Relaxed structures from a DFT study of these cases:
- rutile TiO2 with 2 Al for Ti and 2 interstitial H in 8 formula units; lowest arrangement found, stress-free
- anatase TiO2 with 2 Al for Ti and 2 interstitial H in 8 formula units; lowest arrangement found, stress-free

They can include metastable forms, forms that only their symmetry keeps from distorting, and reference structures, such as a clean host or a free molecule. Many lattices were held, and may come from another functional. Learned potentials proposed many of the starting structures, and made any amorphous part.

A crystal, started in the rutile structure (2 Al, 2 H, 16 O and 6 Ti atoms), loosely relaxed in PBEsol with the lattice free:
26
Lattice="4.5273 4.7595 0.0076 4.3998 -4.6304 0.0056 -4.472 -0.0659 -5.8404" pbc="T T T"
O -1.232 -1.589 -5.799
O 1.311 1.531 -5.793
Ti -0.061 4.497 -5.817
O 0.943 -0.808 -4.355
O -0.975 0.842 -4.381
O 3.528 0.862 -4.38
Al 2.296 2.342 -4.363
O 1.05 3.819 -4.373
Ti 2.205 -2.229 -4.265
O 1.175 -3.124 -2.915
O 3.174 -1.475 -2.889
Ti 4.553 0.031 -2.933
Ti 0.117 0.236 -2.917
O 1.344 1.576 -2.92
H 4.161 2.582 -2.894
O 3.321 3.126 -2.91
O 3.443 -3.822 -1.451
O 0.957 -0.815 -1.468
O 5.442 -0.769 -1.458
Al 2.256 2.369 -1.464
O 3.501 0.906 -1.444
Ti 2.227 -2.274 -1.337
O 5.572 -3.014 -0.047
H 4.747 -2.438 -0.03
Ti 4.475 0.18 -0.037
O 3.195 3.177 -0.031

A crystal, started in the rutile structure (2 Al, 2 H, 16 O and 6 Ti atoms), loosely relaxed in PBEsol with the lattice free:
26
Lattice="4.6949 4.6758 -0.009 4.5297 -4.5109 0.0038 -4.609 -0.0742 -5.8344" pbc="T T T"
O -1.455 -1.435 -5.785
Ti -4.398 0.02 -5.791
O 1.491 1.359 -5.789
O 0.877 -0.884 -4.361
O -0.877 0.929 -4.381
O 3.762 0.965 -4.381
Al 2.37 2.297 -4.372
O 1.026 3.675 -4.368
Ti 2.177 -2.296 -4.26
O 1.308 -3.155 -2.884
O 3.169 -1.365 -2.921
Ti 4.52 -0.084 -2.923
Ti 0.16 0.237 -2.915
O 1.49 1.467 -2.918
H 4.165 2.578 -2.894
O 3.356 3.148 -2.918
O 0.899 -0.88 -1.466
O 5.5 -0.84 -1.456
O 3.711 0.977 -1.454
Al 2.342 2.329 -1.464
O 3.686 -3.598 -1.447
Ti 2.182 -2.36 -1.333
O 7.697 -1.126 -0.055
H 7.103 -0.329 -0.042
Ti 4.455 -0.016 -0.028
O 1.493 1.436 -0.026

A crystal, started in the rutile structure (AlTi3HO8), loosely relaxed in PBEsol with the lattice free:
{"group": "Cm", "cell": {"a": 8.937, "b": 11.688, "c": 6.374, "beta": 132.71}, "sites": [["Al", "2a", 0.1207, 0.5, 0.5056], ["Al", "2a", 0.1252, 0, 0.499], ["H", "4b", 0.3515, 0.1219, 0.5309], ["O", "2a", 0.1024, 0, 0.1747], ["O", "2a", 0.1092, 0.5, 0.191], ["O", "2a", 0.1409, 0, 0.812], ["O", "2a", 0.1463, 0.5, 0.8298], ["O", "4b", 0.1049, 0.25, 0.1787], ["O", "4b", 0.144, 0.2497, 0.8233], ["O", "4b", 0.3138, 0.3774, 0.6742], ["O", "4b", 0.3246, 0.1213, 0.6603], ["O", "4b", 0.4251, 0.1216, 0.3333], ["O", "4b", 0.4356, 0.3772, 0.3312], ["Ti", "4b", 0.0976, 0.1227, 0.9669], ["Ti", "4b", 0.104, 0.2589, 0.4852], ["Ti", "4b", 0.1513, 0.3774, 0.0384]]}

A crystal, started in the rutile structure (AlTi3HO8), loosely relaxed in PBEsol with the lattice free:
{"group": "P-1", "cell": {"a": 6.392, "b": 6.537, "c": 7.341, "alpha": 114.8, "beta": 114.41, "gamma": 92.87}, "sites": [["Al", "1c", 0, 0.5, 0], ["Al", "1d", 0.5, 0, 0], ["H", "2i", 0.4231, 0.8864, 0.2401], ["O", "2i", 0.0472, 0.229, 0.4997], ["O", "2i", 0.1034, 0.4255, 0.2427], ["O", "2i", 0.1524, 0.8188, 0.2447], ["O", "2i", 0.2008, 0.0201, 0.9989], ["O", "2i", 0.3016, 0.481, 0.0016], ["O", "2i", 0.3574, 0.6893, 0.7537], ["O", "2i", 0.4208, 0.0807, 0.7585], ["O", "2i", 0.4427, 0.2698, 0.5013], ["Ti", "2i", 0.1079, 0.1135, 0.246], ["Ti", "2i", 0.2535, 0.7226, 0.4803], ["Ti", "2i", 0.3614, 0.4059, 0.7558]]}

A crystal, started in the rutile structure (2 Al, 2 H, 16 O and 6 Ti atoms), loosely relaxed in PBEsol with the lattice free:
26
Lattice="4.5338 4.5361 -0.0072 4.6607 -4.6632 -0.0097 -4.5864 0.0619 -5.8292" pbc="T T T"
Ti 4.511 -0.097 -5.765
Ti 2.066 -2.25 -4.426
O 0.85 -0.905 -4.426
O 3.686 0.818 -4.403
O -0.818 0.962 -4.425
H -0.263 1.782 -4.434
Ti 2.279 2.34 -4.446
O 0.813 3.61 -4.429
O 1.406 -3.269 -2.961
O 3.196 -1.515 -2.983
Al 0.02 -0.029 -2.969
O 1.368 1.361 -2.962
O 3.189 3.17 -2.967
Ti 4.467 -0.109 -2.845
Ti 2.193 2.325 -1.553
O 3.775 -3.848 -1.548
Ti 2.424 -2.605 -1.494
O 5.494 -0.99 -1.48
O 1.041 -0.858 -1.549
H 1.834 -0.264 -1.491
O 3.619 0.764 -1.464
O 3.229 -1.47 -0.055
Al 4.584 -0.108 -0.051
O 5.962 1.259 -0.052
O 1.339 1.352 -0.055
O 3.138 3.123 -0.033

A crystal, started in the rutile structure (2 Al, 2 H, 16 O and 6 Ti atoms), relaxed in PBEsol with the lattice free:
26
Lattice="4.7661 4.5503 -0.0073 4.6168 -4.403 0.0082 -4.6921 -0.0637 -5.8348" pbc="T T T"
O -1.566 -1.296 -5.795
Ti -4.512 0.039 -5.806
O 1.564 1.275 -5.801
O 0.809 -0.92 -4.386
O -0.833 1.001 -4.38
O 3.845 1.072 -4.385
Al 2.363 2.288 -4.376
O 0.9 3.558 -4.387
Ti 2.252 -2.255 -4.286
O 1.475 -3.21 -2.901
O 3.116 -1.217 -2.926
Ti 4.499 0.043 -2.927
Ti 0.222 0.154 -2.926
O 1.564 1.38 -2.926
O 3.122 3.356 -2.933
H 2.556 4.179 -2.94
O 3.807 -3.428 -1.474
O 0.831 -0.922 -1.464
O 5.479 -0.84 -1.463
O 3.804 1.087 -1.463
Al 2.345 2.32 -1.478
Ti 2.277 -2.287 -1.348
O 7.749 -1.01 -0.055
H 7.165 -0.194 -0.009
Ti 4.538 0.019 -0.042
O 1.55 1.368 -0.043

A crystal, started in the rutile structure (2 Al, 2 H, 16 O and 6 Ti atoms), relaxed in r2SCAN+rVV10 with the lattice free:
26
Lattice="4.7475 4.5475 -0.0059 4.6047 -4.4066 0.0084 -4.6777 -0.0614 -5.8454" pbc="T T T"
O -1.559 -1.296 -5.797
Ti -4.499 0.042 -5.817
O 1.542 1.294 -5.805
O 0.812 -0.912 -4.393
O -0.839 0.998 -4.385
O 3.821 1.067 -4.392
Al 2.351 2.285 -4.383
O 0.901 3.562 -4.393
Ti 2.239 -2.255 -4.291
O 1.456 -3.197 -2.905
O 3.11 -1.219 -2.929
Ti 4.489 0.047 -2.933
Ti 0.217 0.159 -2.933
O 1.555 1.387 -2.931
O 3.116 3.339 -2.936
H 2.561 4.148 -2.942
O 3.79 -3.434 -1.474
O 0.832 -0.915 -1.467
O 5.471 -0.842 -1.463
O 3.783 1.085 -1.464
Al 2.331 2.311 -1.483
Ti 2.268 -2.28 -1.346
O 7.734 -1.03 -0.063
H 7.159 -0.232 -0.015
Ti 4.528 0.024 -0.045
O 1.54 1.372 -0.047

A crystal, started in the rutile structure (2 Al, 2 H, 16 O and 6 Ti atoms), relaxed in LDA with the lattice free:
26
Lattice="4.7118 4.4717 -0.0057 4.5885 -4.3524 0.0085 -4.652 -0.0506 -5.7941" pbc="T T T"
O -1.559 -1.262 -5.751
Ti -4.488 0.029 -5.766
O 1.557 1.216 -5.759
O 0.79 -0.935 -4.355
O 3.816 1.053 -4.355
O 0.868 3.478 -4.352
Ti 2.229 -2.233 -4.268
O -0.817 1.002 -4.347
Al 2.336 2.243 -4.342
O 1.483 -3.205 -2.881
O 3.077 -1.203 -2.895
Ti 4.479 0.04 -2.905
Ti 0.205 0.13 -2.905
O 1.556 1.337 -2.902
O 3.078 3.321 -2.913
H 2.506 4.152 -2.919
O 3.793 -3.384 -1.461
O 0.806 -0.945 -1.453
O 5.425 -0.86 -1.452
O 3.782 1.08 -1.453
Al 2.32 2.284 -1.47
Ti 2.292 -2.233 -1.344
O 7.67 -0.997 -0.049
H 7.085 -0.166 -0.003
Ti 4.524 0.038 -0.043
O 1.544 1.324 -0.048
